Relaxed structures from a DFT study of an adlayer of NH3 on Al-terminated Al3Ta(110)

They can include metastable forms and reference structures, such as a clean host or a free molecule. Learned potentials proposed many of the starting structures, and made any amorphous part.

A slab (Al66H3NTa18), relaxed in rev-vdW-DF2 with the first 48 atoms held:
88
Lattice="10.8783 0 0 -2.7196 12.8247 0 0 0 25" pbc="T T F"
Al 1.36 2.138 6
Al 4.079 2.138 6
Al 6.799 2.138 6
Al 9.518 2.138 6
Al -1.36 6.412 6
Al 1.36 6.412 6
Al 4.079 6.412 6
Al 6.799 6.412 6
Al -1.36 10.687 6
Al 1.36 10.687 6
Al 4.079 10.687 6
Al 6.799 10.687 6
Al 0 0 7.36
Ta 2.72 0 7.36
Al 5.439 0 7.36
Ta 8.159 0 7.36
Ta 0 4.275 7.36
Al 2.72 4.275 7.36
Ta 5.439 4.275 7.36
Al 8.159 4.275 7.36
Al 0 8.55 7.36
Ta 2.72 8.55 7.36
Al 5.439 8.55 7.36
Ta 8.159 8.55 7.36
Al 1.36 2.138 8.72
Al 4.079 2.138 8.72
Al 6.799 2.138 8.72
Al 9.518 2.138 8.72
Al -1.36 6.412 8.72
Al 1.36 6.412 8.72
Al 4.079 6.412 8.72
Al 6.799 6.412 8.72
Al -1.36 10.687 8.72
Al 1.36 10.687 8.72
Al 4.079 10.687 8.72
Al 6.799 10.687 8.72
Ta 0 0 10.079
Al 2.72 0 10.079
Ta 5.439 0 10.079
Al 8.159 0 10.079
Al 0 4.275 10.079
Ta 2.72 4.275 10.079
Al 5.439 4.275 10.079
Ta 8.159 4.275 10.079
Ta 0 8.55 10.079
Al 2.72 8.55 10.079
Ta 5.439 8.55 10.079
Al 8.159 8.55 10.079
Al 1.36 2.141 11.41
Al 4.081 2.138 11.414
Al 6.798 2.133 11.414
Al 9.519 2.138 11.413
Al -1.36 6.409 11.41
Al 1.359 6.411 11.413
Al 4.08 6.417 11.414
Al 6.798 6.412 11.414
Al -1.36 10.688 11.407
Al 1.361 10.684 11.397
Al 4.079 10.688 11.433
Al 6.798 10.69 11.397
Ta 2.721 0.002 12.786
Ta 0 4.275 12.787
Ta 5.439 4.275 12.791
Ta 8.157 8.548 12.786
Ta 2.714 8.558 12.79
Ta 5.445 12.816 12.791
Al 0.007 0.012 12.989
Al 2.72 4.277 13.004
Al 8.159 4.273 13.004
Al -0.007 8.54 12.99
Al 5.432 8.572 13.02
Al 2.727 12.801 13.021
Al 1.359 2.14 14.05
Al 4.082 2.136 14.049
Al 9.517 2.133 14.048
Al -1.359 6.41 14.05
Al 1.36 6.417 14.048
Al 6.797 6.414 14.048
Al -1.359 10.687 14.042
Al 1.336 10.671 14.009
Al 6.825 10.705 14.008
Al 6.8 2.133 14.051
Al 4.078 6.417 14.051
Al 4.081 10.683 14.164
N 4.056 10.664 16.261
H 3.395 9.958 16.605
H 3.759 11.58 16.619
H 4.981 10.463 16.661

A slab (Al66H12N4Ta18), relaxed in rev-vdW-DF2 with the first 48 atoms held:
100
Lattice="10.8783 0 0 -2.7196 12.8247 0 0 0 25" pbc="T T F"
Al 1.36 2.138 6
Al 4.079 2.138 6
Al 6.799 2.138 6
Al 9.518 2.138 6
Al -1.36 6.412 6
Al 1.36 6.412 6
Al 4.079 6.412 6
Al 6.799 6.412 6
Al -1.36 10.687 6
Al 1.36 10.687 6
Al 4.079 10.687 6
Al 6.799 10.687 6
Al 0 0 7.36
Ta 2.72 0 7.36
Al 5.439 0 7.36
Ta 8.159 0 7.36
Ta 0 4.275 7.36
Al 2.72 4.275 7.36
Ta 5.439 4.275 7.36
Al 8.159 4.275 7.36
Al 0 8.55 7.36
Ta 2.72 8.55 7.36
Al 5.439 8.55 7.36
Ta 8.159 8.55 7.36
Al 1.36 2.138 8.72
Al 4.079 2.138 8.72
Al 6.799 2.138 8.72
Al 9.518 2.138 8.72
Al -1.36 6.412 8.72
Al 1.36 6.412 8.72
Al 4.079 6.412 8.72
Al 6.799 6.412 8.72
Al -1.36 10.687 8.72
Al 1.36 10.687 8.72
Al 4.079 10.687 8.72
Al 6.799 10.687 8.72
Ta 0 0 10.079
Al 2.72 0 10.079
Ta 5.439 0 10.079
Al 8.159 0 10.079
Al 0 4.275 10.079
Ta 2.72 4.275 10.079
Al 5.439 4.275 10.079
Ta 8.159 4.275 10.079
Ta 0 8.55 10.079
Al 2.72 8.55 10.079
Ta 5.439 8.55 10.079
Al 8.159 8.55 10.079
Al 1.36 2.136 11.391
Al 4.081 2.139 11.424
Al 6.799 2.136 11.391
Al 9.521 2.139 11.424
Al -1.36 6.412 11.417
Al 1.36 6.412 11.417
Al 4.079 6.412 11.417
Al 6.799 6.412 11.417
Al -1.362 10.686 11.424
Al 1.36 10.688 11.391
Al 4.077 10.686 11.424
Al 6.799 10.688 11.391
Ta 2.72 0 12.791
Ta 8.159 0 12.791
Ta 0.007 4.269 12.783
Ta 5.446 4.269 12.783
Ta 2.713 8.555 12.783
Ta 8.152 8.555 12.783
Al 0 0 13.022
Al 5.439 0 13.022
Al 2.731 4.265 12.996
Al 8.17 4.265 12.998
Al -0.011 8.559 12.996
Al 5.428 8.56 12.998
Al 1.356 2.133 13.986
Al 6.795 2.133 13.987
Al 1.364 10.692 13.986
Al 6.803 10.692 13.987
Al 4.072 2.138 14.135
Al 9.511 2.138 14.134
Al -1.36 6.412 14.059
Al 1.36 6.412 14.051
Al 4.079 6.412 14.059
Al 6.799 6.412 14.05
Al -1.352 10.686 14.135
Al 4.087 10.687 14.134
N 4.07 2.521 16.204
N 9.521 2.5 16.207
N -1.352 10.3 16.204
N 4.078 10.322 16.207
H 4.174 3.543 16.283
H 9.726 3.505 16.301
H -1.482 9.281 16.28
H 3.882 9.316 16.3
H 10.267 1.983 16.687
H 4.874 2.091 16.677
H 3.205 2.235 16.68
H 8.623 2.297 16.664
H 4.974 10.533 16.665
H -0.478 10.563 16.676
H -2.143 10.749 16.682
H 3.327 10.832 16.687

A slab (Al66H12N4Ta18), relaxed in rev-vdW-DF2 with the first 48 atoms held:
100
Lattice="10.8783 0 0 -2.7196 12.8247 0 0 0 25" pbc="T T F"
Al 1.36 2.138 6
Al 4.079 2.138 6
Al 6.799 2.138 6
Al 9.518 2.138 6
Al -1.36 6.412 6
Al 1.36 6.412 6
Al 4.079 6.412 6
Al 6.799 6.412 6
Al -1.36 10.687 6
Al 1.36 10.687 6
Al 4.079 10.687 6
Al 6.799 10.687 6
Al 0 0 7.36
Ta 2.72 0 7.36
Al 5.439 0 7.36
Ta 8.159 0 7.36
Ta 0 4.275 7.36
Al 2.72 4.275 7.36
Ta 5.439 4.275 7.36
Al 8.159 4.275 7.36
Al 0 8.55 7.36
Ta 2.72 8.55 7.36
Al 5.439 8.55 7.36
Ta 8.159 8.55 7.36
Al 1.36 2.138 8.72
Al 4.079 2.138 8.72
Al 6.799 2.138 8.72
Al 9.518 2.138 8.72
Al -1.36 6.412 8.72
Al 1.36 6.412 8.72
Al 4.079 6.412 8.72
Al 6.799 6.412 8.72
Al -1.36 10.687 8.72
Al 1.36 10.687 8.72
Al 4.079 10.687 8.72
Al 6.799 10.687 8.72
Ta 0 0 10.079
Al 2.72 0 10.079
Ta 5.439 0 10.079
Al 8.159 0 10.079
Al 0 4.275 10.079
Ta 2.72 4.275 10.079
Al 5.439 4.275 10.079
Ta 8.159 4.275 10.079
Ta 0 8.55 10.079
Al 2.72 8.55 10.079
Ta 5.439 8.55 10.079
Al 8.159 8.55 10.079
Al 1.36 2.136 11.391
Al 4.081 2.139 11.424
Al 6.799 2.136 11.391
Al 9.521 2.139 11.424
Al -1.36 6.412 11.417
Al 1.36 6.412 11.417
Al 4.079 6.412 11.417
Al 6.799 6.412 11.417
Al -1.362 10.685 11.424
Al 1.36 10.688 11.391
Al 4.078 10.685 11.424
Al 6.799 10.688 11.391
Ta 2.719 0 12.792
Ta 8.158 0 12.791
Ta 0.007 4.269 12.783
Ta 5.446 4.269 12.783
Ta 2.712 8.556 12.783
Ta 8.152 8.556 12.783
Al 0 0 13.023
Al 5.439 0 13.024
Al 2.731 4.265 12.996
Al 8.17 4.265 12.997
Al -0.011 8.559 12.995
Al 5.428 8.559 12.995
Al 1.355 2.133 13.986
Al 6.794 2.133 13.987
Al 1.362 10.691 13.987
Al 6.802 10.691 13.987
Al 4.072 2.139 14.135
Al 9.51 2.138 14.135
Al -1.36 6.412 14.06
Al 1.36 6.412 14.052
Al 4.079 6.412 14.06
Al 6.799 6.412 14.051
Al -1.355 10.685 14.134
Al 4.085 10.686 14.134
N 4.07 2.529 16.204
N 9.517 2.518 16.205
N -1.331 10.316 16.205
N 4.102 10.314 16.205
H 9.669 3.533 16.287
H 4.18 3.551 16.277
H -1.228 9.295 16.298
H 4.159 9.29 16.295
H -2.223 10.575 16.645
H 10.296 2.048 16.683
H 4.871 2.097 16.679
H 3.203 2.251 16.68
H 8.635 2.272 16.675
H 3.227 10.613 16.652
H 4.899 10.738 16.698
H -0.558 10.776 16.701

A slab (Al66H12N4Ta18), relaxed in rev-vdW-DF2 with the first 48 atoms held:
100
Lattice="10.8783 0 0 -2.7196 12.8247 0 0 0 25" pbc="T T F"
Al 1.36 2.138 6
Al 4.079 2.138 6
Al 6.799 2.138 6
Al 9.518 2.138 6
Al -1.36 6.412 6
Al 1.36 6.412 6
Al 4.079 6.412 6
Al 6.799 6.412 6
Al -1.36 10.687 6
Al 1.36 10.687 6
Al 4.079 10.687 6
Al 6.799 10.687 6
Al 0 0 7.36
Ta 2.72 0 7.36
Al 5.439 0 7.36
Ta 8.159 0 7.36
Ta 0 4.275 7.36
Al 2.72 4.275 7.36
Ta 5.439 4.275 7.36
Al 8.159 4.275 7.36
Al 0 8.55 7.36
Ta 2.72 8.55 7.36
Al 5.439 8.55 7.36
Ta 8.159 8.55 7.36
Al 1.36 2.138 8.72
Al 4.079 2.138 8.72
Al 6.799 2.138 8.72
Al 9.518 2.138 8.72
Al -1.36 6.412 8.72
Al 1.36 6.412 8.72
Al 4.079 6.412 8.72
Al 6.799 6.412 8.72
Al -1.36 10.687 8.72
Al 1.36 10.687 8.72
Al 4.079 10.687 8.72
Al 6.799 10.687 8.72
Ta 0 0 10.079
Al 2.72 0 10.079
Ta 5.439 0 10.079
Al 8.159 0 10.079
Al 0 4.275 10.079
Ta 2.72 4.275 10.079
Al 5.439 4.275 10.079
Ta 8.159 4.275 10.079
Ta 0 8.55 10.079
Al 2.72 8.55 10.079
Ta 5.439 8.55 10.079
Al 8.159 8.55 10.079
Al 1.359 2.136 11.391
Al 4.081 2.139 11.424
Al 6.798 2.136 11.391
Al 9.52 2.139 11.424
Al -1.36 6.412 11.417
Al 1.36 6.412 11.417
Al 4.079 6.412 11.417
Al 6.799 6.412 11.417
Al -1.361 10.686 11.424
Al 1.36 10.688 11.391
Al 4.078 10.686 11.424
Al 6.799 10.688 11.391
Ta 2.719 0 12.791
Ta 8.159 0 12.792
Ta 0.007 4.269 12.783
Ta 5.446 4.269 12.783
Ta 2.713 8.556 12.783
Ta 8.152 8.556 12.783
Al 0 0 13.023
Al 5.439 0 13.023
Al 2.731 4.265 12.997
Al 8.17 4.265 12.996
Al -0.011 8.559 12.996
Al 5.428 8.559 12.995
Al 1.356 2.133 13.987
Al 6.796 2.133 13.987
Al 1.363 10.691 13.987
Al 6.802 10.691 13.986
Al 4.073 2.138 14.134
Al 9.512 2.139 14.134
Al -1.36 6.412 14.059
Al 1.36 6.412 14.051
Al 4.079 6.412 14.059
Al 6.799 6.412 14.051
Al -1.354 10.686 14.134
Al 4.085 10.685 14.134
N 4.066 2.501 16.207
N 9.501 2.514 16.205
N -1.346 10.312 16.205
N 4.103 10.306 16.205
H 4.097 3.526 16.3
H 9.511 3.541 16.29
H -1.371 9.286 16.29
H 4.147 9.281 16.288
H 3.229 2.146 16.687
H 4.905 2.124 16.664
H 8.673 2.147 16.691
H 10.349 2.16 16.663
H 3.233 10.614 16.656
H -2.188 10.68 16.664
H -0.512 10.668 16.69
H 4.906 10.716 16.697

A slab (Al66H12N4Ta18), relaxed in rev-vdW-DF2 with the first 48 atoms held:
100
Lattice="10.8783 0 0 -2.7196 12.8247 0 0 0 25" pbc="T T F"
Al 1.36 2.138 6
Al 4.079 2.138 6
Al 6.799 2.138 6
Al 9.518 2.138 6
Al -1.36 6.412 6
Al 1.36 6.412 6
Al 4.079 6.412 6
Al 6.799 6.412 6
Al -1.36 10.687 6
Al 1.36 10.687 6
Al 4.079 10.687 6
Al 6.799 10.687 6
Al 0 0 7.36
Ta 2.72 0 7.36
Al 5.439 0 7.36
Ta 8.159 0 7.36
Ta 0 4.275 7.36
Al 2.72 4.275 7.36
Ta 5.439 4.275 7.36
Al 8.159 4.275 7.36
Al 0 8.55 7.36
Ta 2.72 8.55 7.36
Al 5.439 8.55 7.36
Ta 8.159 8.55 7.36
Al 1.36 2.138 8.72
Al 4.079 2.138 8.72
Al 6.799 2.138 8.72
Al 9.518 2.138 8.72
Al -1.36 6.412 8.72
Al 1.36 6.412 8.72
Al 4.079 6.412 8.72
Al 6.799 6.412 8.72
Al -1.36 10.687 8.72
Al 1.36 10.687 8.72
Al 4.079 10.687 8.72
Al 6.799 10.687 8.72
Ta 0 0 10.079
Al 2.72 0 10.079
Ta 5.439 0 10.079
Al 8.159 0 10.079
Al 0 4.275 10.079
Ta 2.72 4.275 10.079
Al 5.439 4.275 10.079
Ta 8.159 4.275 10.079
Ta 0 8.55 10.079
Al 2.72 8.55 10.079
Ta 5.439 8.55 10.079
Al 8.159 8.55 10.079
Al 1.36 2.136 11.391
Al 4.082 2.139 11.424
Al 6.799 2.136 11.391
Al 9.521 2.139 11.424
Al -1.36 6.412 11.417
Al 1.36 6.412 11.417
Al 4.079 6.412 11.417
Al 6.799 6.412 11.417
Al -1.362 10.685 11.424
Al 1.36 10.688 11.391
Al 4.077 10.685 11.424
Al 6.799 10.688 11.391
Ta 2.719 0 12.791
Ta 8.158 0 12.791
Ta 0.007 4.269 12.783
Ta 5.446 4.269 12.783
Ta 2.712 8.556 12.783
Ta 8.151 8.555 12.783
Al -0.001 -0.001 13.023
Al 5.439 -0.001 13.023
Al 2.731 4.265 12.998
Al 8.17 4.265 12.998
Al -0.012 8.559 12.995
Al 5.428 8.559 12.995
Al 1.355 2.133 13.987
Al 6.794 2.132 13.987
Al 1.362 10.691 13.987
Al 6.802 10.691 13.987
Al 4.071 2.138 14.134
Al 9.51 2.138 14.134
Al -1.36 6.412 14.059
Al 1.36 6.412 14.051
Al 4.079 6.412 14.059
Al 6.799 6.412 14.051
Al -1.354 10.685 14.135
Al 4.085 10.685 14.134
N 4.077 2.508 16.206
N 9.516 2.512 16.205
N -1.342 10.297 16.203
N 4.106 10.317 16.206
H 4.246 3.52 16.294
H 9.674 3.526 16.29
H -1.344 9.27 16.279
H 4.196 9.296 16.299
H 3.218 10.588 16.647
H 4.846 2.022 16.683
H 10.291 2.036 16.683
H 3.191 2.273 16.67
H 8.633 2.27 16.673
H -2.195 10.64 16.663
H -0.519 10.668 16.694
H 4.885 10.768 16.701

A slab (Al66H18N6Ta18), relaxed in rev-vdW-DF2 with the first 48 atoms held:
108
Lattice="10.8783 0 0 -2.7196 12.8247 0 0 0 25" pbc="T T F"
Al 1.36 2.138 6
Al 4.079 2.138 6
Al 6.799 2.138 6
Al 9.518 2.138 6
Al -1.36 6.412 6
Al 1.36 6.412 6
Al 4.079 6.412 6
Al 6.799 6.412 6
Al -1.36 10.687 6
Al 1.36 10.687 6
Al 4.079 10.687 6
Al 6.799 10.687 6
Al 0 0 7.36
Ta 2.72 0 7.36
Al 5.439 0 7.36
Ta 8.159 0 7.36
Ta 0 4.275 7.36
Al 2.72 4.275 7.36
Ta 5.439 4.275 7.36
Al 8.159 4.275 7.36
Al 0 8.55 7.36
Ta 2.72 8.55 7.36
Al 5.439 8.55 7.36
Ta 8.159 8.55 7.36
Al 1.36 2.138 8.72
Al 4.079 2.138 8.72
Al 6.799 2.138 8.72
Al 9.518 2.138 8.72
Al -1.36 6.412 8.72
Al 1.36 6.412 8.72
Al 4.079 6.412 8.72
Al 6.799 6.412 8.72
Al -1.36 10.687 8.72
Al 1.36 10.687 8.72
Al 4.079 10.687 8.72
Al 6.799 10.687 8.72
Ta 0 0 10.079
Al 2.72 0 10.079
Ta 5.439 0 10.079
Al 8.159 0 10.079
Al 0 4.275 10.079
Ta 2.72 4.275 10.079
Al 5.439 4.275 10.079
Ta 8.159 4.275 10.079
Ta 0 8.55 10.079
Al 2.72 8.55 10.079
Ta 5.439 8.55 10.079
Al 8.159 8.55 10.079
Al 1.36 2.138 11.398
Al 4.08 2.138 11.423
Al 6.799 2.138 11.393
Al 9.518 2.137 11.423
Al -1.36 6.412 11.393
Al 1.359 6.412 11.423
Al 4.079 6.412 11.398
Al 6.799 6.413 11.423
Al -1.359 10.688 11.423
Al 1.36 10.687 11.393
Al 4.079 10.687 11.423
Al 6.799 10.687 11.398
Ta 2.723 0.002 12.782
Ta -0.003 4.273 12.782
Ta 5.442 4.277 12.782
Ta 2.717 8.548 12.782
Ta 8.162 8.552 12.782
Ta 5.436 12.823 12.782
Al 0 0 13.005
Al 5.439 0 13.018
Al 2.72 4.275 13.005
Al 8.159 4.275 13.018
Al 0 8.55 13.018
Al 5.439 8.55 13.005
Al 1.36 2.137 14.006
Al 6.799 2.137 13.989
Al -1.36 6.412 13.989
Al 4.079 6.412 14.006
Al 1.36 10.687 13.989
Al 6.799 10.687 14.006
Al 4.077 2.139 14.128
Al 9.52 2.136 14.128
Al 1.362 6.411 14.128
Al 6.797 6.414 14.128
Al -1.362 10.689 14.128
Al 4.081 10.686 14.128
N 9.48 1.93 16.222
N 4.116 2.364 16.221
N 1.321 6.206 16.223
N 6.835 6.639 16.221
N 4.04 10.485 16.223
N -1.323 10.914 16.221
H 9.269 0.939 16.408
H 4.321 3.359 16.392
H 1.105 5.217 16.409
H 7.04 7.634 16.392
H 3.818 9.498 16.412
H -1.126 11.91 16.392
H 8.73 2.492 16.647
H 0.574 6.773 16.647
H 3.297 11.057 16.646
H 4.869 1.813 16.653
H 3.221 2.121 16.67
H 10.376 2.174 16.668
H 7.589 6.089 16.653
H 2.219 6.446 16.667
H 5.941 6.396 16.67
H -0.564 10.369 16.652
H -2.215 10.664 16.671
H 4.94 10.721 16.666

A slab (Al66H18N6Ta18), relaxed in rev-vdW-DF2 with the first 48 atoms held:
108
Lattice="10.8783 0 0 -2.7196 12.8247 0 0 0 25" pbc="T T F"
Al 1.36 2.138 6
Al 4.079 2.138 6
Al 6.799 2.138 6
Al 9.518 2.138 6
Al -1.36 6.412 6
Al 1.36 6.412 6
Al 4.079 6.412 6
Al 6.799 6.412 6
Al -1.36 10.687 6
Al 1.36 10.687 6
Al 4.079 10.687 6
Al 6.799 10.687 6
Al 0 0 7.36
Ta 2.72 0 7.36
Al 5.439 0 7.36
Ta 8.159 0 7.36
Ta 0 4.275 7.36
Al 2.72 4.275 7.36
Ta 5.439 4.275 7.36
Al 8.159 4.275 7.36
Al 0 8.55 7.36
Ta 2.72 8.55 7.36
Al 5.439 8.55 7.36
Ta 8.159 8.55 7.36
Al 1.36 2.138 8.72
Al 4.079 2.138 8.72
Al 6.799 2.138 8.72
Al 9.518 2.138 8.72
Al -1.36 6.412 8.72
Al 1.36 6.412 8.72
Al 4.079 6.412 8.72
Al 6.799 6.412 8.72
Al -1.36 10.687 8.72
Al 1.36 10.687 8.72
Al 4.079 10.687 8.72
Al 6.799 10.687 8.72
Ta 0 0 10.079
Al 2.72 0 10.079
Ta 5.439 0 10.079
Al 8.159 0 10.079
Al 0 4.275 10.079
Ta 2.72 4.275 10.079
Al 5.439 4.275 10.079
Ta 8.159 4.275 10.079
Ta 0 8.55 10.079
Al 2.72 8.55 10.079
Ta 5.439 8.55 10.079
Al 8.159 8.55 10.079
Al 1.359 2.137 11.396
Al 4.079 2.136 11.423
Al 6.798 2.137 11.396
Al 9.518 2.136 11.423
Al -1.36 6.412 11.396
Al 1.359 6.411 11.423
Al 4.079 6.412 11.396
Al 6.798 6.411 11.423
Al -1.361 10.686 11.423
Al 1.359 10.687 11.396
Al 4.079 10.686 11.423
Al 6.798 10.687 11.396
Ta -0.003 4.272 12.782
Ta 5.436 4.271 12.782
Ta 2.716 8.546 12.782
Ta 8.156 8.546 12.782
Ta -0.003 12.821 12.782
Ta 5.436 12.821 12.782
Al 5.437 0.003 13.008
Al 10.876 0.003 13.009
Al 2.717 4.278 13.008
Al 8.157 4.278 13.008
Al -0.002 8.553 13.009
Al 5.437 8.553 13.008
Al 1.362 2.14 13.999
Al 6.801 2.14 13.998
Al -1.357 6.415 13.998
Al 4.082 6.415 13.998
Al 1.362 10.69 13.998
Al 6.801 10.69 13.998
Al 4.082 2.135 14.13
Al 9.521 2.136 14.129
Al 1.362 6.41 14.129
Al 6.802 6.41 14.129
Al -1.357 10.685 14.129
Al 4.082 10.685 14.129
N 4.075 1.797 16.209
N 9.511 1.807 16.21
N 1.355 6.079 16.21
N 6.792 6.074 16.209
N -1.367 10.357 16.21
N 4.074 10.35 16.209
H 3.977 0.774 16.299
H 9.396 0.787 16.307
H 1.252 5.058 16.306
H 6.682 5.053 16.301
H -1.48 9.337 16.308
H 3.983 9.327 16.302
H 4.938 2.095 16.686
H 10.379 2.094 16.684
H 3.263 2.225 16.673
H 8.707 2.252 16.673
H 2.218 6.377 16.685
H 7.658 6.364 16.686
H 0.544 6.513 16.672
H 5.985 6.512 16.674
H -0.5 10.646 16.684
H 4.933 10.656 16.688
H -2.172 10.8 16.673
H 3.258 10.773 16.671

A slab (Al66H18N6Ta18), relaxed in rev-vdW-DF2 with the first 48 atoms held:
108
Lattice="10.8783 0 0 -2.7196 12.8247 0 0 0 25" pbc="T T F"
Al 1.36 2.138 6
Al 4.079 2.138 6
Al 6.799 2.138 6
Al 9.518 2.138 6
Al -1.36 6.412 6
Al 1.36 6.412 6
Al 4.079 6.412 6
Al 6.799 6.412 6
Al -1.36 10.687 6
Al 1.36 10.687 6
Al 4.079 10.687 6
Al 6.799 10.687 6
Al 0 0 7.36
Ta 2.72 0 7.36
Al 5.439 0 7.36
Ta 8.159 0 7.36
Ta 0 4.275 7.36
Al 2.72 4.275 7.36
Ta 5.439 4.275 7.36
Al 8.159 4.275 7.36
Al 0 8.55 7.36
Ta 2.72 8.55 7.36
Al 5.439 8.55 7.36
Ta 8.159 8.55 7.36
Al 1.36 2.138 8.72
Al 4.079 2.138 8.72
Al 6.799 2.138 8.72
Al 9.518 2.138 8.72
Al -1.36 6.412 8.72
Al 1.36 6.412 8.72
Al 4.079 6.412 8.72
Al 6.799 6.412 8.72
Al -1.36 10.687 8.72
Al 1.36 10.687 8.72
Al 4.079 10.687 8.72
Al 6.799 10.687 8.72
Ta 0 0 10.079
Al 2.72 0 10.079
Ta 5.439 0 10.079
Al 8.159 0 10.079
Al 0 4.275 10.079
Ta 2.72 4.275 10.079
Al 5.439 4.275 10.079
Ta 8.159 4.275 10.079
Ta 0 8.55 10.079
Al 2.72 8.55 10.079
Ta 5.439 8.55 10.079
Al 8.159 8.55 10.079
Al 1.36 2.137 11.396
Al 4.08 2.138 11.423
Al 6.799 2.137 11.396
Al 9.519 2.138 11.423
Al -1.359 6.412 11.396
Al 1.361 6.413 11.423
Al 4.08 6.412 11.396
Al 6.8 6.413 11.423
Al -1.359 10.688 11.423
Al 1.36 10.687 11.396
Al 4.08 10.688 11.423
Al 6.799 10.687 11.396
Ta 2.722 0.003 12.782
Ta 8.162 0.003 12.782
Ta 0.003 4.278 12.782
Ta 5.442 4.278 12.782
Ta 2.722 8.553 12.782
Ta 8.162 8.553 12.782
Al 2.721 4.271 13.009
Al 8.161 4.271 13.009
Al 0.002 8.546 13.009
Al 5.441 8.546 13.009
Al -2.718 12.821 13.009
Al 2.722 12.821 13.009
Al 1.357 2.134 13.998
Al 6.796 2.134 13.998
Al 4.077 6.409 13.998
Al 9.516 6.409 13.998
Al 1.357 10.684 13.998
Al 6.796 10.684 13.998
Al 4.076 2.138 14.129
Al 9.515 2.138 14.129
Al 1.357 6.413 14.129
Al 6.796 6.413 14.129
Al -1.363 10.688 14.129
Al 4.076 10.688 14.129
N 4.091 2.449 16.213
N 9.529 2.453 16.212
N 1.371 6.727 16.212
N 6.81 6.726 16.212
N -1.35 11.004 16.212
N 4.091 10.998 16.213
H 4.266 3.458 16.324
H 9.697 3.464 16.32
H 1.539 7.738 16.321
H 6.981 7.736 16.323
H -1.197 12.018 16.319
H 4.266 12.008 16.325
H 4.86 1.948 16.678
H 10.303 1.961 16.679
H 3.202 2.208 16.673
H 8.643 2.207 16.675
H 2.144 6.234 16.678
H 7.582 6.23 16.678
H 0.484 6.482 16.674
H 5.923 6.481 16.674
H -0.567 10.524 16.676
H 4.861 10.498 16.678
H -2.231 10.745 16.677
H 3.203 10.756 16.674

A slab (Al66H18N6Ta18), relaxed in rev-vdW-DF2 with the first 48 atoms held:
108
Lattice="10.8783 0 0 -2.7196 12.8247 0 0 0 25" pbc="T T F"
Al 1.36 2.138 6
Al 4.079 2.138 6
Al 6.799 2.138 6
Al 9.518 2.138 6
Al -1.36 6.412 6
Al 1.36 6.412 6
Al 4.079 6.412 6
Al 6.799 6.412 6
Al -1.36 10.687 6
Al 1.36 10.687 6
Al 4.079 10.687 6
Al 6.799 10.687 6
Al 0 0 7.36
Ta 2.72 0 7.36
Al 5.439 0 7.36
Ta 8.159 0 7.36
Ta 0 4.275 7.36
Al 2.72 4.275 7.36
Ta 5.439 4.275 7.36
Al 8.159 4.275 7.36
Al 0 8.55 7.36
Ta 2.72 8.55 7.36
Al 5.439 8.55 7.36
Ta 8.159 8.55 7.36
Al 1.36 2.138 8.72
Al 4.079 2.138 8.72
Al 6.799 2.138 8.72
Al 9.518 2.138 8.72
Al -1.36 6.412 8.72
Al 1.36 6.412 8.72
Al 4.079 6.412 8.72
Al 6.799 6.412 8.72
Al -1.36 10.687 8.72
Al 1.36 10.687 8.72
Al 4.079 10.687 8.72
Al 6.799 10.687 8.72
Ta 0 0 10.079
Al 2.72 0 10.079
Ta 5.439 0 10.079
Al 8.159 0 10.079
Al 0 4.275 10.079
Ta 2.72 4.275 10.079
Al 5.439 4.275 10.079
Ta 8.159 4.275 10.079
Ta 0 8.55 10.079
Al 2.72 8.55 10.079
Ta 5.439 8.55 10.079
Al 8.159 8.55 10.079
Al 1.36 2.138 11.393
Al 4.079 2.137 11.423
Al 6.799 2.137 11.399
Al 9.519 2.138 11.423
Al -1.36 6.412 11.398
Al 1.36 6.413 11.423
Al 4.079 6.412 11.393
Al 6.798 6.412 11.423
Al -1.36 10.687 11.423
Al 1.36 10.687 11.398
Al 4.08 10.688 11.423
Al 6.799 10.687 11.393
Ta 8.162 0.002 12.782
Ta 0.003 4.277 12.782
Ta 5.436 4.273 12.782
Ta 8.156 8.548 12.782
Ta 2.722 8.552 12.782
Ta -0.003 12.823 12.782
Al 0 0 13.017
Al 5.439 0 13.006
Al 2.72 4.275 13.018
Al 8.159 4.275 13.005
Al 0 8.55 13.005
Al 5.439 8.55 13.018
Al 1.36 2.137 13.989
Al 6.799 2.138 14.006
Al -1.36 6.412 14.005
Al 4.079 6.412 13.989
Al 1.359 10.687 14.006
Al 6.799 10.687 13.989
Al 4.081 2.136 14.128
Al 9.517 2.139 14.128
Al 1.358 6.414 14.128
Al 6.801 6.411 14.128
Al -1.358 10.686 14.128
Al 4.077 10.689 14.128
N 4.04 1.942 16.223
N 9.557 2.346 16.223
N 6.764 6.186 16.221
N 1.395 6.642 16.221
N -1.399 10.482 16.223
N 4.117 10.895 16.222
H 3.809 0.957 16.417
H 9.777 3.336 16.407
H 6.585 5.186 16.393
H 1.573 7.643 16.39
H -1.617 9.493 16.41
H 4.335 11.884 16.408
H 10.302 1.779 16.649
H 3.304 2.524 16.646
H 5.993 6.716 16.649
H 4.861 10.327 16.649
H -2.144 11.05 16.648
H 8.659 2.111 16.667
H 4.943 2.17 16.664
H 2.165 6.113 16.651
H 0.509 6.376 16.673
H 7.65 6.454 16.673
H -0.5 10.72 16.667
H 3.218 10.659 16.666
